Relaxed structures from a DFT study of CH3CNHCH3 adsorbed on Ni-terminated δ-Ni2Si(100) (axes b < a < c)

They can include metastable forms and reference structures, such as a clean host or a free molecule. Learned potentials proposed many of the starting structures, and made any amorphous part.

A slab (C3H7NNi48Si24), relaxed in rev-vdW-DF2 with the first 32 atoms held:
83
Lattice="10.2355 0 0 -0.551 10.2207 0 0 0 25" pbc="T T F"
Ni 0.311 1.679 6
Ni 7.85 4.234 6
Ni 5.154 6.789 6
Ni 2.457 9.344 6
Ni 4.737 0.949 6.646
Ni 2.041 3.504 6.646
Ni 9.58 6.059 6.646
Ni 6.883 8.614 6.646
Si 9.008 0.055 6.872
Si 6.311 2.61 6.872
Si 3.615 5.165 6.872
Si 0.918 7.72 6.872
Si 2.542 1.332 7.232
Si -0.155 3.887 7.232
Si 7.384 6.443 7.232
Si 4.687 8.998 7.232
Ni 8.507 2.226 7.459
Ni 5.81 4.782 7.459
Ni 3.114 7.337 7.459
Ni 0.417 9.892 7.459
Ni 6.777 0.401 8.104
Ni 4.081 2.956 8.104
Ni 1.384 5.511 8.104
Ni 8.923 8.067 8.104
Ni 0.762 2.154 8.508
Ni 8.3 4.709 8.508
Ni 5.604 7.264 8.508
Ni 2.907 9.819 8.508
Ni 9.268 0.329 9.154
Ni 6.571 2.884 9.154
Ni 3.874 5.439 9.154
Ni 1.178 7.994 9.154
Si 2.302 3.772 9.315
Si 9.835 6.337 9.331
Si 7.14 8.892 9.344
Si 4.999 1.219 9.351
Si 8.731 2.464 9.793
Si 6.042 5.02 9.783
Si 3.33 7.57 9.798
Si 0.643 10.127 9.79
Ni 2.776 1.574 9.925
Ni 0.079 4.133 9.91
Ni 7.613 6.694 9.921
Ni 4.919 9.242 9.93
Ni 7.196 0.848 10.542
Ni 4.51 3.387 10.529
Ni 9.331 8.513 10.531
Ni 1.776 5.944 10.583
Ni 7.893 4.28 11.047
Ni 5.186 6.827 11.039
Ni 2.496 9.383 11.042
Ni 0.343 1.701 11.055
Ni 2.012 3.48 11.531
Ni 4.713 0.924 11.585
Ni 9.561 6.034 11.553
Ni 6.856 8.598 11.572
Si 3.547 5.107 12.142
Ni 8.476 2.21 12.229
Si -0.152 3.868 12.225
Ni 5.783 4.745 12.211
Si 7.36 6.425 12.244
Ni 3.086 7.318 12.237
Ni 0.392 9.839 12.228
Si 2.511 1.312 12.252
Si 6.235 2.529 12.309
Si 0.848 7.618 12.284
Si 4.67 8.979 12.265
Si 8.391 10.215 12.285
Ni 6.742 0.357 12.907
Ni 4.019 2.928 12.875
Ni 8.876 8.029 12.878
Ni 1.377 5.45 13.015
H 3.316 3.636 14.911
C 1.063 5.379 14.854
H 9.167 5.149 14.995
H 3.869 5.329 15.079
H 9.726 6.81 15.121
C -0.271 5.775 15.424
C 3.288 4.535 15.568
N 1.915 4.964 15.778
H 3.737 4.282 16.536
H 9.924 5.707 16.527
H 1.59 4.929 16.749

A slab (C3H7NNi48Si24), relaxed in rev-vdW-DF2 with the first 32 atoms held:
83
Lattice="10.2355 0 0 -0.551 10.2207 0 0 0 25" pbc="T T F"
Ni 0.311 1.679 6
Ni 7.85 4.234 6
Ni 5.154 6.789 6
Ni 2.457 9.344 6
Ni 4.737 0.949 6.646
Ni 2.041 3.504 6.646
Ni 9.58 6.059 6.646
Ni 6.883 8.614 6.646
Si 9.008 0.055 6.872
Si 6.311 2.61 6.872
Si 3.615 5.165 6.872
Si 0.918 7.72 6.872
Si 2.542 1.332 7.232
Si -0.155 3.887 7.232
Si 7.384 6.443 7.232
Si 4.687 8.998 7.232
Ni 8.507 2.226 7.459
Ni 5.81 4.782 7.459
Ni 3.114 7.337 7.459
Ni 0.417 9.892 7.459
Ni 6.777 0.401 8.104
Ni 4.081 2.956 8.104
Ni 1.384 5.511 8.104
Ni 8.923 8.067 8.104
Ni 0.762 2.154 8.508
Ni 8.3 4.709 8.508
Ni 5.604 7.264 8.508
Ni 2.907 9.819 8.508
Ni 9.268 0.329 9.154
Ni 6.571 2.884 9.154
Ni 3.874 5.439 9.154
Ni 1.178 7.994 9.154
Si 5 1.22 9.344
Si 2.297 3.778 9.331
Si 9.837 6.329 9.329
Si 7.14 8.89 9.345
Si 8.73 2.461 9.783
Si 6.047 5.016 9.792
Si 3.337 7.569 9.795
Si 0.639 10.138 9.794
Ni 2.779 1.58 9.909
Ni 0.082 4.136 9.945
Ni 7.613 6.694 9.917
Ni 4.913 9.236 9.922
Ni 7.173 0.825 10.524
Ni 4.499 3.4 10.53
Ni 9.335 8.509 10.523
Ni 1.799 5.959 10.581
Ni 7.919 4.284 11.048
Ni 5.189 6.811 11.048
Ni 2.487 9.378 11.041
Ni 0.349 1.739 11.067
Ni 4.709 0.919 11.573
Ni 2.019 3.507 11.554
Ni 9.59 6.032 11.553
Ni 6.852 8.581 11.569
Si 2.518 1.326 12.221
Ni 8.434 2.163 12.174
Ni 5.819 4.733 12.221
Si 3.601 5.106 12.208
Ni 3.091 7.314 12.241
Si 0.861 7.655 12.235
Ni 0.384 9.865 12.224
Si 6.223 2.512 12.31
Si 10.007 3.828 12.307
Si 7.4 6.415 12.257
Si 4.666 8.972 12.252
Si 8.38 10.196 12.287
Ni 6.729 0.338 12.903
Ni 4.039 2.924 12.885
Ni 8.888 8.03 12.869
Ni 1.453 5.445 12.998
C 0.355 4.157 14.091
H 9.685 6.007 14.233
H 0.944 2.129 14.47
N 0.224 5.44 14.623
C 0.877 3.085 15.006
H 1.873 3.312 15.418
H 0.176 2.952 15.85
C 0.606 5.808 15.988
H 0.588 6.903 16.057
H 1.621 5.455 16.205
H -0.096 5.383 16.724

A slab (C3H7NNi48Si24), relaxed in rev-vdW-DF2 with the first 32 atoms held:
83
Lattice="10.2355 0 0 -0.551 10.2207 0 0 0 25" pbc="T T F"
Ni 0.311 1.679 6
Ni 7.85 4.234 6
Ni 5.154 6.789 6
Ni 2.457 9.344 6
Ni 4.737 0.949 6.646
Ni 2.041 3.504 6.646
Ni 9.58 6.059 6.646
Ni 6.883 8.614 6.646
Si 9.008 0.055 6.872
Si 6.311 2.61 6.872
Si 3.615 5.165 6.872
Si 0.918 7.72 6.872
Si 2.542 1.332 7.232
Si -0.155 3.887 7.232
Si 7.384 6.443 7.232
Si 4.687 8.998 7.232
Ni 8.507 2.226 7.459
Ni 5.81 4.782 7.459
Ni 3.114 7.337 7.459
Ni 0.417 9.892 7.459
Ni 6.777 0.401 8.104
Ni 4.081 2.956 8.104
Ni 1.384 5.511 8.104
Ni 8.923 8.067 8.104
Ni 0.762 2.154 8.508
Ni 8.3 4.709 8.508
Ni 5.604 7.264 8.508
Ni 2.907 9.819 8.508
Ni 9.268 0.329 9.154
Ni 6.571 2.884 9.154
Ni 3.874 5.439 9.154
Ni 1.178 7.994 9.154
Si 4.991 1.224 9.314
Si 9.843 6.331 9.344
Si 7.147 8.884 9.331
Si 2.296 3.78 9.351
Si 8.728 2.455 9.798
Si 6.035 5.025 9.783
Si 3.338 7.573 9.793
Si 0.639 10.131 9.79
Ni 2.77 1.58 9.924
Ni 0.077 4.132 9.93
Ni 7.622 6.685 9.922
Ni 4.921 9.244 9.909
Ni 4.487 3.408 10.53
Ni 1.807 5.954 10.542
Ni 9.346 8.498 10.531
Ni 7.188 0.815 10.583
Ni 0.348 1.72 11.042
Ni 7.886 4.268 11.039
Ni 5.197 6.835 11.048
Ni 2.476 9.377 11.055
Ni 4.714 0.919 11.529
Ni 2.017 3.478 11.585
Ni 9.564 6.032 11.572
Ni 6.859 8.595 11.554
Si 6.257 2.54 12.139
Ni 8.49 2.197 12.238
Ni 5.775 4.753 12.211
Si 7.367 6.418 12.245
Ni 3.099 7.304 12.229
Si 4.668 8.999 12.224
Ni 0.365 9.864 12.228
Si 2.522 1.3 12.251
Si -0.173 3.868 12.265
Si 3.538 5.084 12.309
Si 0.861 7.651 12.285
Si 8.357 10.199 12.287
Ni 4.055 2.892 12.875
Ni 1.341 5.473 12.907
Ni 8.888 8.018 12.878
Ni 6.714 0.392 13.015
C 6.64 0.079 14.854
H 4.75 2.211 14.883
H 6.01 8.156 14.986
H 6.401 2.876 15.079
H 7.622 8.834 15.153
C 6.566 8.995 15.431
C 5.639 2.242 15.554
N 6.154 0.901 15.771
H 5.34 2.672 16.518
H 6.474 8.946 16.532
H 6.125 0.573 16.741

A slab (C3H7NNi48Si24), relaxed in rev-vdW-DF2 with the first 32 atoms held:
83
Lattice="10.2355 0 0 -0.551 10.2207 0 0 0 25" pbc="T T F"
Ni 0.311 1.679 6
Ni 7.85 4.234 6
Ni 5.154 6.789 6
Ni 2.457 9.344 6
Ni 4.737 0.949 6.646
Ni 2.041 3.504 6.646
Ni 9.58 6.059 6.646
Ni 6.883 8.614 6.646
Si 9.008 0.055 6.872
Si 6.311 2.61 6.872
Si 3.615 5.165 6.872
Si 0.918 7.72 6.872
Si 2.542 1.332 7.232
Si -0.155 3.887 7.232
Si 7.384 6.443 7.232
Si 4.687 8.998 7.232
Ni 8.507 2.226 7.459
Ni 5.81 4.782 7.459
Ni 3.114 7.337 7.459
Ni 0.417 9.892 7.459
Ni 6.777 0.401 8.104
Ni 4.081 2.956 8.104
Ni 1.384 5.511 8.104
Ni 8.923 8.067 8.104
Ni 0.762 2.154 8.508
Ni 8.3 4.709 8.508
Ni 5.604 7.264 8.508
Ni 2.907 9.819 8.508
Ni 9.268 0.329 9.154
Ni 6.571 2.884 9.154
Ni 3.874 5.439 9.154
Ni 1.178 7.994 9.154
Si 9.825 6.321 9.217
Si 4.999 1.227 9.361
Si 2.312 3.769 9.381
Si 7.134 8.897 9.384
Si 8.73 2.458 9.799
Si 6.02 5.019 9.803
Si 3.353 7.572 9.783
Si 0.644 10.144 9.771
Ni 2.781 1.582 9.946
Ni 0.082 4.128 9.894
Ni 7.604 6.691 9.896
Ni 4.925 9.253 9.944
Ni 7.202 0.836 10.546
Ni 4.492 3.396 10.545
Ni 1.846 5.894 10.559
Ni 9.288 8.544 10.565
Ni 0.371 1.736 11.03
Ni 5.207 6.868 11.029
Ni 2.53 9.412 11.03
Ni 7.831 4.232 11.093
Ni 9.534 6.028 11.389
Ni 4.74 0.956 11.594
Ni 1.985 3.533 11.642
Ni 6.915 8.557 11.652
Si 0.944 7.724 11.769
Ni 8.505 2.148 12.238
Si -0.208 3.871 12.191
Ni 5.698 4.794 12.239
Si 7.375 6.386 12.216
Ni 3.118 7.318 12.238
Ni 0.404 9.892 12.199
Si 2.538 1.341 12.276
Si 6.268 2.583 12.305
Si 4.698 8.999 12.279
Si 8.401 10.135 12.361
Si 3.427 5.103 12.451
Ni 6.752 0.379 12.916
Ni 4.048 2.932 12.921
Ni 1.083 5.695 12.985
Ni 9.118 7.83 12.985
C -0.148 6.393 14.304
H 0.787 8.2 14.453
H 8.861 4.635 14.571
N -0.067 7.712 14.743
C 9.201 5.51 15.141
H 8.313 6.016 15.552
H 9.796 5.128 15.992
H 8.512 8.072 16.019
C 9.592 8.25 15.986
H -0.469 9.333 15.99
H -0.166 7.792 16.867

A slab (C3H7NNi48Si24), relaxed in rev-vdW-DF2 with the first 32 atoms held:
83
Lattice="10.2355 0 0 -0.551 10.2207 0 0 0 25" pbc="T T F"
Ni 0.311 1.679 6
Ni 7.85 4.234 6
Ni 5.154 6.789 6
Ni 2.457 9.344 6
Ni 4.737 0.949 6.646
Ni 2.041 3.504 6.646
Ni 9.58 6.059 6.646
Ni 6.883 8.614 6.646
Si 9.008 0.055 6.872
Si 6.311 2.61 6.872
Si 3.615 5.165 6.872
Si 0.918 7.72 6.872
Si 2.542 1.332 7.232
Si -0.155 3.887 7.232
Si 7.384 6.443 7.232
Si 4.687 8.998 7.232
Ni 8.507 2.226 7.459
Ni 5.81 4.782 7.459
Ni 3.114 7.337 7.459
Ni 0.417 9.892 7.459
Ni 6.777 0.401 8.104
Ni 4.081 2.956 8.104
Ni 1.384 5.511 8.104
Ni 8.923 8.067 8.104
Ni 0.762 2.154 8.508
Ni 8.3 4.709 8.508
Ni 5.604 7.264 8.508
Ni 2.907 9.819 8.508
Ni 9.268 0.329 9.154
Ni 6.571 2.884 9.154
Ni 3.874 5.439 9.154
Ni 1.178 7.994 9.154
Si 5 1.22 9.344
Si 2.305 3.775 9.334
Si 9.835 6.336 9.323
Si 7.139 8.89 9.351
Si 8.732 2.464 9.793
Si 6.032 5.02 9.79
Si 3.334 7.565 9.792
Si 0.641 10.133 9.787
Ni 2.779 1.575 9.92
Ni 0.077 4.134 9.912
Ni 7.615 6.69 9.926
Ni 4.918 9.241 9.931
Ni 7.198 0.842 10.539
Ni 4.504 3.387 10.531
Ni 9.331 8.517 10.53
Ni 1.787 5.926 10.586
Ni 0.355 1.72 11.049
Ni 5.199 6.833 11.037
Ni 2.492 9.383 11.037
Ni 7.872 4.273 11.053
Ni 9.563 6.032 11.544
Ni 4.723 0.923 11.573
Ni 2.016 3.484 11.556
Ni 6.861 8.592 11.585
Si 2.527 1.303 12.24
Ni 8.486 2.196 12.223
Si -0.174 3.887 12.226
Ni 5.758 4.756 12.226
Ni 3.101 7.309 12.203
Si 0.858 7.647 12.185
Ni 0.383 9.86 12.223
Si 6.25 2.544 12.285
Si 3.515 5.084 12.296
Si 7.365 6.414 12.253
Si 4.672 8.983 12.267
Si 8.383 10.2 12.313
Ni 6.737 0.367 12.908
Ni 4.04 2.906 12.884
Ni 8.896 8.013 12.88
Ni 1.33 5.487 13.027
H 1.74 2.776 14.713
H -0.005 3.06 14.932
C 1.407 5.555 14.898
H 2.696 7.223 15.255
H 0.986 7.628 15.272
C 0.981 3.159 15.413
C 1.71 6.859 15.584
N 1.257 4.551 15.742
H 0.997 2.568 16.337
H 1.351 4.753 16.743
H 1.702 6.783 16.689
